Relaxed structures from a DFT study of the hcp Ru(0001) / 3 atomic planes of Ta-terminated rock-salt TaN(111) / CsCl-type RuAl(110) junction

They can include metastable forms and reference structures, such as a clean host or a free molecule. Learned potentials proposed many of the starting structures, and made any amorphous part.

One of the parted halves (55 Al, 16 N, 55 Ru and 32 Ta atoms), relaxed in r2SCAN with the first 44 atoms held:
158
Lattice="12.5244 0 0 -5.9106 10.8352 0 0 0 38" pbc="T T F"
Ru 1.144 0.063 28.409
Al 5.999 0.556 28.409
Ru 10.854 1.048 28.409
Al 3.185 1.541 28.409
Ru 8.039 2.033 28.409
Al 0.37 2.526 28.409
Ru 5.225 3.018 28.409
Al 10.08 3.511 28.409
Ru 2.41 4.003 28.409
Al 7.265 4.496 28.409
Ru -0.404 4.989 28.409
Al 4.451 5.481 28.409
Ru -3.219 5.974 28.409
Al 1.636 6.466 28.409
Ru 6.491 6.959 28.409
Al -1.178 7.451 28.409
Ru 3.677 7.944 28.409
Al -3.993 8.436 28.409
Ru 0.862 8.929 28.409
Al 5.717 9.421 28.409
Ru -1.952 9.914 28.409
Al 2.903 10.406 28.409
Ru 7.406 0.063 30.531
Al -0.263 0.556 30.531
Ru 4.592 1.048 30.531
Al 9.447 1.541 30.531
Ru 1.777 2.033 30.531
Al 6.632 2.526 30.531
Ru -1.037 3.018 30.531
Al 3.818 3.511 30.531
Ru 8.673 4.003 30.531
Al 1.003 4.496 30.531
Ru 5.858 4.989 30.531
Al -1.811 5.481 30.531
Ru 3.044 5.974 30.531
Al 7.899 6.466 30.531
Ru 0.229 6.959 30.531
Al 5.084 7.451 30.531
Ru -2.585 7.944 30.531
Al 2.27 8.436 30.531
Ru 7.125 8.929 30.531
Al -0.545 9.421 30.531
Ru 4.31 9.914 30.531
Al -3.359 10.406 30.531
Ta 9.484 2.243 17.223
Ta 6.308 2.271 17.244
Ta 8.019 4.966 17.211
Ta 0.031 2.259 17.293
Ta 3.224 2.307 17.295
Ta -1.357 4.98 17.262
Ta 4.887 4.999 17.326
Ta -2.814 7.736 17.333
Ta 3.397 7.686 17.333
Ta 6.592 7.741 17.252
Ta -4.359 10.427 17.315
Ta -1.172 10.368 17.264
Ta 1.906 10.366 17.282
Ta 5.035 10.419 17.279
Ta 1.793 5.005 17.351
Ta 0.298 7.673 17.368
N 4.728 1.322 18.423
N 7.842 1.336 18.387
N 9.485 4.039 18.378
N 6.526 4.149 18.44
N 8.092 6.828 18.396
N 5.043 6.87 18.411
N 1.61 1.436 18.471
N -0.002 3.987 18.501
N -1.287 6.702 18.509
N 3.426 9.448 18.487
N 6.63 9.544 18.464
N -2.742 9.619 18.506
N 0.348 9.551 18.533
N 11.05 1.38 18.551
N 3.24 4.008 18.565
N 1.841 6.706 18.584
Ta 9.408 0.406 19.612
Ta 4.961 3.149 19.586
Ta 7.954 3.079 19.641
Ta -2.945 5.858 19.573
Ta -1.273 8.5 19.648
Ta 5.101 8.68 19.632
Ta 3.159 0.569 19.675
Ta 1.601 3.196 19.716
Ta 0.233 5.801 19.734
Ta 3.53 5.837 19.685
Ta 6.52 5.931 19.66
Ta 1.842 8.539 19.685
Ta -4.276 8.613 19.726
Ta 0.11 0.468 19.771
Ta 6.279 0.505 19.76
Ta -1.634 3.176 19.769
Ru 4.6 1.003 21.837
Ru 8.74 4.079 21.809
Ru 5.734 4.962 21.823
Ru -2.622 7.943 21.81
Ru 4.338 9.975 21.808
Ru 7.539 0.08 21.859
Ru 1.796 1.9 21.895
Ru 0.226 7.109 21.874
Ru 6.983 8.879 21.884
Ru -0.83 2.938 22.017
Ru 2.883 6.044 22.007
Al 9.501 1.669 22.097
Al 6.598 2.532 22.065
Al 3.724 3.488 22.104
Al -1.699 5.476 22.064
Al 7.9 6.453 22.102
Al 5.005 7.376 22.121
Al -3.445 10.31 22.132
Al 1.011 4.521 22.187
Al -0.485 9.493 22.154
Al 2.311 8.503 22.321
Al -0.256 0.499 22.377
Al 6.003 0.582 24.133
Al 3.192 1.523 24.148
Ru 8.042 2.059 24.111
Ru 5.215 3.01 24.135
Al 10.083 3.533 24.142
Al 7.257 4.5 24.099
Al 4.44 5.466 24.148
Ru -3.203 5.975 24.137
Ru 6.48 6.94 24.13
Al -1.183 7.468 24.132
Al -3.997 8.397 24.133
Ru -1.958 9.907 24.138
Ru 1.168 0.004 24.245
Ru 10.831 1.078 24.213
Ru 2.412 3.992 24.166
Ru -0.412 5.005 24.16
Al 1.594 6.501 24.228
Ru 3.694 7.94 24.209
Ru 0.853 8.983 24.225
Al 5.698 9.415 24.199
Al 2.922 10.427 24.189
Al 0.418 2.494 24.26
Ru 7.4 0.079 26.294
Al -0.267 0.558 26.327
Ru 4.598 1.057 26.284
Al 9.425 1.56 26.307
Ru 1.794 2.018 26.308
Al 6.638 2.533 26.278
Ru -1.044 3.026 26.299
Al 3.82 3.511 26.295
Ru 8.667 4.016 26.274
Al 1.002 4.498 26.303
Ru 5.859 4.978 26.274
Al -1.812 5.482 26.298
Ru 3.048 5.973 26.294
Al 7.893 6.46 26.279
Ru 0.215 6.974 26.301
Al 5.101 7.44 26.311
Ru -2.589 7.935 26.286
Al 2.272 8.439 26.324
Ru 7.133 8.916 26.297
Al -0.567 9.437 26.313
Ru 4.309 9.919 26.304
Al -3.331 10.39 26.325

One of the parted halves (16 N, 105 Ru and 32 Ta atoms), relaxed in r2SCAN with the first 42 atoms held:
153
Lattice="12.5244 0 0 -5.9106 10.8352 0 0 0 38" pbc="T T F"
Ru 5.687 0.513 6.5
Ru 3.02 1.029 6.5
Ru 0.353 1.545 6.5
Ru 10.21 2.061 6.5
Ru 7.543 2.577 6.5
Ru 4.876 3.093 6.5
Ru 2.209 3.609 6.5
Ru -0.458 4.125 6.5
Ru 9.4 4.641 6.5
Ru 6.733 5.157 6.5
Ru 4.066 5.672 6.5
Ru 1.398 6.188 6.5
Ru -1.269 6.704 6.5
Ru -3.936 7.22 6.5
Ru 5.922 7.736 6.5
Ru 3.255 8.252 6.5
Ru 0.588 8.768 6.5
Ru -2.08 9.284 6.5
Ru -4.747 9.8 6.5
Ru 5.111 10.316 6.5
Ru 2.444 10.832 6.5
Ru 12.52 0.003 8.619
Ru 9.853 0.519 8.619
Ru 7.186 1.035 8.619
Ru 4.518 1.551 8.619
Ru 1.851 2.067 8.619
Ru -0.816 2.583 8.619
Ru 9.042 3.099 8.619
Ru 6.375 3.615 8.619
Ru 3.708 4.131 8.619
Ru 1.041 4.647 8.619
Ru -1.627 5.163 8.619
Ru 8.231 5.679 8.619
Ru 5.564 6.195 8.619
Ru 2.897 6.711 8.619
Ru 0.23 7.227 8.619
Ru -2.437 7.742 8.619
Ru 7.42 8.258 8.619
Ru 4.753 8.774 8.619
Ru 2.086 9.29 8.619
Ru -0.581 9.806 8.619
Ru -3.248 10.322 8.619
Ru 8.337 0.003 10.701
Ru 5.672 0.522 10.738
Ru 3.023 1.024 10.75
Ru 0.379 1.535 10.727
Ru 10.236 2.08 10.704
Ru 7.556 2.601 10.731
Ru -0.434 4.136 10.734
Ru 9.418 4.652 10.739
Ru 6.74 5.153 10.748
Ru 1.398 6.194 10.746
Ru -1.261 6.711 10.749
Ru -3.928 7.209 10.745
Ru 5.926 7.711 10.729
Ru 3.23 8.243 10.723
Ru 0.567 8.773 10.734
Ru -4.741 9.779 10.731
Ru 5.115 10.3 10.699
Ru 4.879 3.101 10.765
Ru 2.224 3.611 10.764
Ru 4.062 5.664 10.762
Ru -2.088 9.282 10.751
Ru 9.859 0.528 12.728
Ru 7.197 1.081 12.795
Ru -0.766 2.573 12.8
Ru 9.095 3.12 12.816
Ru 7.412 8.208 12.846
Ru 4.717 8.743 12.769
Ru 2.045 9.321 12.795
Ru 6.609 10.787 12.798
Ru 4.537 1.568 12.882
Ru 1.88 2.041 12.87
Ru 6.394 3.636 12.878
Ru 3.713 4.133 12.901
Ru 1.053 4.644 12.885
Ru -1.585 5.172 12.859
Ru 8.261 5.666 12.88
Ru 5.556 6.184 12.875
Ru 2.874 6.717 12.864
Ru 0.218 7.259 12.87
Ru -2.437 7.733 12.867
Ru -0.615 9.831 12.859
Ru -3.275 10.286 12.873
Ru 8.409 0.099 14.825
Ru 10.319 1.978 14.842
Ru 5.026 10.269 14.783
Ru 0.397 1.43 14.939
Ru 3.189 8.318 14.914
Ru 5.806 0.648 15.004
Ru 3.086 1.02 15.02
Ru 7.641 2.617 14.951
Ru -0.385 4.015 14.992
Ru 9.521 4.575 14.998
Ru 6.716 5.175 15.028
Ru 1.399 6.191 15.004
Ru 5.77 7.737 14.981
Ru 0.579 8.892 14.983
Ru -4.879 9.695 14.986
Ru 4.931 3.137 15.095
Ru 2.213 3.527 15.077
Ru 4.009 5.712 15.077
Ru -1.236 6.745 15.074
Ru 8.617 7.154 15.056
Ru -2.17 9.253 15.069
Ta -0.864 10.35 17.141
Ta 5.681 10.581 17.134
Ta 9.647 2.439 17.178
Ta 2.141 5.014 17.25
Ta -1.064 5.086 17.208
Ta 8.35 5.083 17.191
Ta 0.619 7.64 17.192
Ta 7.044 7.767 17.169
Ta 2.273 10.161 17.165
Ta -3.868 10.497 17.173
Ta 3.622 2.331 17.268
Ta 6.649 2.296 17.272
Ta 0.456 2.424 17.251
Ta 5.259 5.031 17.288
Ta -2.475 7.737 17.29
Ta 3.851 7.658 17.262
N 4.041 9.617 18.246
N 8.237 1.235 18.282
N 11.279 1.494 18.306
N 2.011 1.457 18.426
N 5.469 6.871 18.444
N 0.631 9.498 18.444
N 7.001 9.516 18.438
N 5.091 1.298 18.455
N 3.652 4.121 18.495
N 6.82 4.144 18.461
N 0.521 4.219 18.474
N 9.915 4.174 18.466
N -0.914 6.833 18.526
N 2.17 6.798 18.457
N 8.424 6.814 18.533
N -2.393 9.577 18.511
Ta 9.803 0.5 19.523
Ta 6.709 0.501 19.592
Ta 0.433 0.56 19.57
Ta -1.075 3.189 19.587
Ta 5.208 3.202 19.645
Ta 8.302 3.187 19.598
Ta 3.756 5.934 19.645
Ta 2.279 8.604 19.562
Ta -3.999 8.704 19.628
Ta 5.367 8.669 19.595
Ta 3.547 0.548 19.69
Ta 2.069 3.235 19.674
Ta -2.553 5.926 19.655
Ta 0.603 5.908 19.713
Ta 6.839 5.917 19.704
Ta -0.857 8.636 19.671

One of the parted halves (55 Al and 55 Ru atoms), relaxed in r2SCAN with the first 44 atoms held:
110
Lattice="12.5244 0 0 -5.9106 10.8352 0 0 0 38" pbc="T T F"
Ru 1.144 0.063 28.409
Al 5.999 0.556 28.409
Ru 10.854 1.048 28.409
Al 3.185 1.541 28.409
Ru 8.039 2.033 28.409
Al 0.37 2.526 28.409
Ru 5.225 3.018 28.409
Al 10.08 3.511 28.409
Ru 2.41 4.003 28.409
Al 7.265 4.496 28.409
Ru -0.404 4.989 28.409
Al 4.451 5.481 28.409
Ru -3.219 5.974 28.409
Al 1.636 6.466 28.409
Ru 6.491 6.959 28.409
Al -1.178 7.451 28.409
Ru 3.677 7.944 28.409
Al -3.993 8.436 28.409
Ru 0.862 8.929 28.409
Al 5.717 9.421 28.409
Ru -1.952 9.914 28.409
Al 2.903 10.406 28.409
Ru 7.406 0.063 30.531
Al -0.263 0.556 30.531
Ru 4.592 1.048 30.531
Al 9.447 1.541 30.531
Ru 1.777 2.033 30.531
Al 6.632 2.526 30.531
Ru -1.037 3.018 30.531
Al 3.818 3.511 30.531
Ru 8.673 4.003 30.531
Al 1.003 4.496 30.531
Ru 5.858 4.989 30.531
Al -1.811 5.481 30.531
Ru 3.044 5.974 30.531
Al 7.899 6.466 30.531
Ru 0.229 6.959 30.531
Al 5.084 7.451 30.531
Ru -2.585 7.944 30.531
Al 2.27 8.436 30.531
Ru 7.125 8.929 30.531
Al -0.545 9.421 30.531
Ru 4.31 9.914 30.531
Al -3.359 10.406 30.531
Ru 7.404 0.058 22.068
Al -0.265 0.549 22.099
Ru 4.59 1.042 22.067
Al 9.445 1.535 22.099
Ru 1.775 2.028 22.068
Al 6.629 2.52 22.1
Ru -1.038 3.012 22.067
Al 3.815 3.505 22.099
Ru 8.67 3.997 22.067
Al 1.001 4.49 22.1
Ru 5.856 4.983 22.068
Al -1.814 5.475 22.099
Ru 3.041 5.968 22.067
Al 7.897 6.46 22.1
Ru 0.227 6.952 22.067
Al 5.082 7.445 22.099
Ru -2.588 7.938 22.067
Al 2.267 8.43 22.099
Ru 7.123 8.922 22.068
Al -0.547 9.415 22.099
Ru 4.308 9.908 22.067
Al -3.362 10.4 22.099
Ru 1.143 0.059 24.199
Al 5.997 0.552 24.175
Ru 10.853 1.044 24.199
Al 3.183 1.536 24.175
Ru 8.038 2.028 24.199
Al 0.368 2.521 24.176
Ru 5.223 3.015 24.199
Al 10.078 3.506 24.175
Ru 2.409 3.998 24.199
Al 7.264 4.491 24.175
Ru -0.406 4.984 24.199
Al 4.449 5.477 24.176
Ru -3.22 5.969 24.199
Al 1.635 6.461 24.175
Ru 6.489 6.953 24.199
Al -1.179 7.446 24.176
Ru 3.675 7.939 24.199
Al -3.995 8.431 24.176
Ru 0.86 8.924 24.199
Al 5.716 9.416 24.176
Ru -1.954 9.908 24.199
Al 2.902 10.402 24.176
Ru 7.405 0.061 26.296
Al -0.264 0.554 26.304
Ru 4.591 1.046 26.295
Al 9.446 1.539 26.305
Ru 1.777 2.031 26.296
Al 6.631 2.524 26.304
Ru -1.038 3.016 26.296
Al 3.817 3.509 26.305
Ru 8.672 4.001 26.295
Al 1.002 4.494 26.305
Ru 5.857 4.986 26.296
Al -1.812 5.479 26.305
Ru 3.043 5.971 26.296
Al 7.898 6.464 26.304
Ru 0.228 6.956 26.296
Al 5.083 7.449 26.305
Ru -2.586 7.941 26.296
Al 2.268 8.434 26.304
Ru 7.124 8.926 26.296
Al -0.546 9.419 26.304
Ru 4.309 9.912 26.296
Al -3.36 10.404 26.305
